Relaxed structures: Li2SrSnSe4

One point defect at a time was put into Li2SrSnSe4: Sr-on-Li antisite; Li interstitial. The perfect cell has 32 atoms. Its lattice was held, and the atoms relaxed.

A neutral Sr-on-Li antisite in Li2SrSnSe4 (I-42m), 32-atom cell, relaxed in r2SCAN:
32
Lattice="7.0413 7.0413 0 -7.0413 7.0413 0 0 7.0413 8.2966" pbc="T T T"
Sr 0.063 7.301 0.03
Sr -0.063 13.823 0.03
Sr 0 3.52 0.962
Se 2.278 5.257 1.442
Se 4.763 8.825 1.442
Se -2.035 9.102 1.529
Se 2.035 12.022 1.529
Li -3.521 7.041 2.094
Li 0 10.562 2.168
Li 3.521 7.041 2.554
Se -1.452 5.6 2.704
Se -5.589 8.482 2.704
Se 1.442 8.568 2.823
Se -1.442 12.555 2.823
Sr -3.553 10.504 4.114
Sr 3.553 10.619 4.114
Sn 0 7.033 4.216
Sn 0 14.09 4.216
Se -1.505 8.5 5.626
Se -5.487 12.625 5.613
Se 1.505 12.624 5.626
Se -1.555 15.539 5.613
Li 0 10.562 5.791
Li 0 17.603 6.015
Li 3.521 14.082 6.309
Li -3.521 14.082 6.422
Se 5.052 12.023 6.677
Se 1.989 16.142 6.677
Se 1.851 9.133 7.041
Se -1.851 11.991 7.041
Sn 3.425 17.549 8.278
Sn -3.425 17.657 8.278

A neutral Sr-on-Li antisite in Li2SrSnSe4 (I-42m), 32-atom cell, relaxed in PBEsol:
32
Lattice="7.0007 7.0007 0 -7.0007 7.0007 0 0 7.0007 8.0791" pbc="T T T"
Sr 0.039 7.242 0.042
Sr -0.039 13.76 0.042
Sr 0 3.5 0.816
Se 2.25 5.217 1.454
Se 4.751 8.784 1.454
Se -2.026 9.043 1.53
Se 2.026 11.959 1.53
Li -3.5 7.001 2.059
Li 0 10.501 2.055
Se -1.452 5.55 2.562
Li 3.5 7.001 2.577
Se -5.549 8.451 2.562
Se 1.429 8.53 2.725
Se -1.429 12.472 2.725
Sr -3.535 10.449 4.02
Sr 3.535 10.553 4.02
Sn -0.015 6.97 4.119
Sn 0.015 14.032 4.119
Li 0 10.501 5.459
Se -5.431 12.536 5.521
Se -1.57 15.466 5.521
Se -1.496 8.463 5.556
Se 1.496 12.539 5.556
Li 0 17.502 5.847
Li 3.5 14.001 6.217
Li -3.5 14.001 6.295
Se 5.043 11.979 6.484
Se 1.958 16.024 6.484
Se 1.87 9.096 6.773
Se -1.87 11.905 6.773
Sn 3.399 17.441 8.062
Sn -3.399 17.562 8.062

A neutral Li interstitial in Li2SrSnSe4 (I-42m), 32-atom cell, relaxed in r2SCAN:
{"group": "F222", "cell": {"a": 14.083, "b": 14.083, "c": 16.593}, "sites": [["Li", "4a", 0, 0, 0], ["Li", "8g", 0, 0, 0.1645], ["Li", "8g", 0, 0, 0.3793], ["Li", "8h", 0.25, 0.25, 0.1231], ["Li", "8h", 0.25, 0.25, 0.6283], ["Se", "16k", 0.1011, 0.1324, 0.0866], ["Se", "16k", 0.1059, 0.1464, 0.5894], ["Se", "16k", 0.1421, 0.1069, 0.3365], ["Se", "16k", 0.1471, 0.1044, 0.8361], ["Sn", "8f", 0, 0.2479, 0], ["Sn", "8i", 0.25, 0.0031, 0.25], ["Sr", "8e", 0.242, 0, 0.5], ["Sr", "8j", 0.0047, 0.25, 0.75]]}

A neutral Li interstitial in Li2SrSnSe4 (I-42m), 32-atom cell, relaxed in PBEsol:
{"group": "F222", "cell": {"a": 14.001, "b": 14.001, "c": 16.158}, "sites": [["Li", "4a", 0, 0, 0], ["Li", "8g", 0, 0, 0.1708], ["Li", "8g", 0, 0, 0.3826], ["Li", "8h", 0.25, 0.25, 0.1219], ["Li", "8h", 0.25, 0.25, 0.6291], ["Se", "16k", 0.1009, 0.1321, 0.0897], ["Se", "16k", 0.1067, 0.1461, 0.5913], ["Se", "16k", 0.1403, 0.1072, 0.3393], ["Se", "16k", 0.1466, 0.1045, 0.84], ["Sn", "8f", 0, 0.2477, 0], ["Sn", "8i", 0.25, 0.0034, 0.25], ["Sr", "8e", 0.243, 0, 0.5], ["Sr", "8j", 0.0046, 0.25, 0.75]]}
